Relaxed structures: Fm-3m Au(111) on Fm-3m BaF2(111)

9 cells of Au(111) on 4 of BaF2(111), with [01-1] along [10-1]; the film is strained by −0.2% and −0.2% in the plane and +0.3% along its normal. The learned potential PET-MAD placed the film on the substrate, for up to three pairs of terminations. DFT then relaxed up to 6 Å on each side of the interface, with the rest of the substrate held and the rest of the film rigid, and the same atoms of each slab alone.

The interface (Au45Ba24F48), relaxed in r2SCAN+rVV10:
117
Lattice="8.7048 0 0 -4.3524 7.5386 0 0 0 44.8" pbc="T T F"
F -2.176 3.768 6.537
F 2.177 3.768 6.537
F -4.352 7.537 6.537
F 0.001 7.537 6.537
Ba 2.173 1.251 7.362
Ba 6.526 1.251 7.362
Ba -0.003 5.02 7.362
Ba 4.349 5.02 7.362
F -0.001 2.509 8.27
F 4.352 2.509 8.27
F -2.177 6.278 8.27
F 2.175 6.278 8.27
F 2.177 1.258 10.007
F 6.529 1.258 10.007
F 0.001 5.028 10.007
F 4.353 5.028 10.007
Ba -0.005 2.512 10.916
Ba 4.348 2.512 10.916
Ba -2.181 6.282 10.916
Ba 2.172 6.282 10.916
F 0 0 11.817
F 4.352 0 11.817
F -2.176 3.769 11.817
F 2.176 3.769 11.817
F 0 2.513 13.594
F 4.352 2.513 13.594
F -2.176 6.282 13.594
F 2.176 6.282 13.594
Ba 0 0 14.483
Ba 4.352 0 14.483
Ba -2.176 3.769 14.483
Ba 2.176 3.769 14.483
F 2.176 1.256 15.371
F 6.529 1.256 15.371
F 0 5.026 15.371
F 4.352 5.026 15.371
F 0 0 17.148
F 4.352 0 17.148
F -2.176 3.769 17.148
F 2.176 3.769 17.148
Ba 2.176 1.256 18.036
Ba 6.529 1.256 18.036
Ba 0 5.026 18.036
Ba 4.352 5.026 18.036
F 0 2.513 18.925
F 4.352 2.513 18.925
F -2.176 6.282 18.925
F 2.176 6.282 18.925
F 2.176 1.256 20.702
F 6.529 1.256 20.702
F 0 5.026 20.702
F 4.352 5.026 20.702
Ba 0 2.512 21.598
Ba 4.353 2.512 21.602
Ba -2.177 6.282 21.603
Ba 2.176 6.282 21.603
F 0 0 22.514
F -2.175 3.768 22.513
F 2.175 3.768 22.511
F 0 7.537 22.519
F -0.001 2.509 24.245
F 4.354 2.52 24.251
F -2.185 6.276 24.255
F 2.186 6.278 24.253
Ba 0.001 0.005 25.159
Ba -2.168 3.764 25.156
Ba 2.17 3.764 25.151
Ba 0.001 7.538 25.164
F 2.178 1.26 25.938
F 6.529 1.257 25.944
F 0.003 5.021 25.938
F 4.352 5.019 25.989
Au -0.053 2.411 28.63
Au 2.851 2.404 28.62
Au 5.752 2.405 28.636
Au -1.498 4.924 28.65
Au 1.399 4.923 28.636
Au 4.302 4.922 28.578
Au -2.949 7.436 28.635
Au 2.85 7.436 28.637
Au -0.047 7.432 28.704
Au -0.034 0.727 31.034
Au -1.489 3.239 31.036
Au 1.418 3.238 31.031
Au 4.313 3.249 31.012
Au 2.874 5.748 31.019
Au -2.947 5.751 31.023
Au 2.861 0.732 31.055
Au 5.775 0.731 31.056
Au -0.033 5.745 31.06
Au 1.457 1.543 33.398
Au 4.358 1.543 33.398
Au 7.26 1.543 33.398
Au 0.006 4.056 33.398
Au 2.908 4.056 33.398
Au 5.809 4.056 33.398
Au -1.445 6.569 33.398
Au 1.457 6.569 33.398
Au 4.359 6.569 33.398
Au 0.01 2.378 35.777
Au 2.911 2.378 35.777
Au 5.813 2.378 35.777
Au -1.441 4.891 35.777
Au 1.461 4.891 35.777
Au 4.362 4.891 35.777
Au -2.892 7.404 35.777
Au 0.01 7.404 35.777
Au 2.911 7.404 35.777
Au 0.009 0.705 38.214
Au 2.911 0.705 38.214
Au 5.812 0.705 38.214
Au -1.442 3.218 38.214
Au 1.46 3.218 38.214
Au 4.362 3.218 38.214
Au -2.892 5.731 38.214
Au 0.009 5.731 38.214
Au 2.911 5.731 38.214

The strained slab of Fm-3m Au(111) alone (Au45), relaxed in r2SCAN+rVV10:
45
Lattice="8.7048 0 0 -4.3524 7.5386 0 0 0 23.04" pbc="T T F"
Au -0.073 2.426 6.766
Au 2.828 2.426 6.766
Au 5.729 2.426 6.766
Au -1.525 4.938 6.766
Au 1.378 4.939 6.766
Au 4.279 4.939 6.766
Au -2.975 7.452 6.766
Au -0.074 7.452 6.766
Au 2.828 7.452 6.766
Au -0.067 0.749 9.164
Au 2.835 0.749 9.164
Au 5.736 0.749 9.164
Au -1.518 3.261 9.164
Au 1.384 3.261 9.164
Au 4.285 3.262 9.164
Au -2.969 5.775 9.164
Au -0.067 5.774 9.164
Au 2.834 5.774 9.164
Au 1.417 1.57 11.528
Au 4.319 1.57 11.528
Au 7.22 1.57 11.528
Au -0.034 4.083 11.528
Au 2.868 4.083 11.528
Au 5.769 4.083 11.528
Au -1.485 6.596 11.528
Au 1.417 6.596 11.528
Au 4.319 6.596 11.528
Au -0.03 2.406 13.906
Au 2.872 2.406 13.906
Au 5.773 2.406 13.906
Au -1.481 4.918 13.906
Au 1.421 4.918 13.906
Au 4.322 4.918 13.906
Au -2.932 7.431 13.906
Au -0.03 7.431 13.906
Au 2.872 7.431 13.906
Au -0.03 0.732 16.343
Au 2.871 0.732 16.343
Au 5.773 0.732 16.343
Au -1.481 3.245 16.343
Au 1.42 3.245 16.343
Au 4.322 3.245 16.343
Au -2.932 5.758 16.343
Au -0.031 5.758 16.343
Au 2.871 5.758 16.343
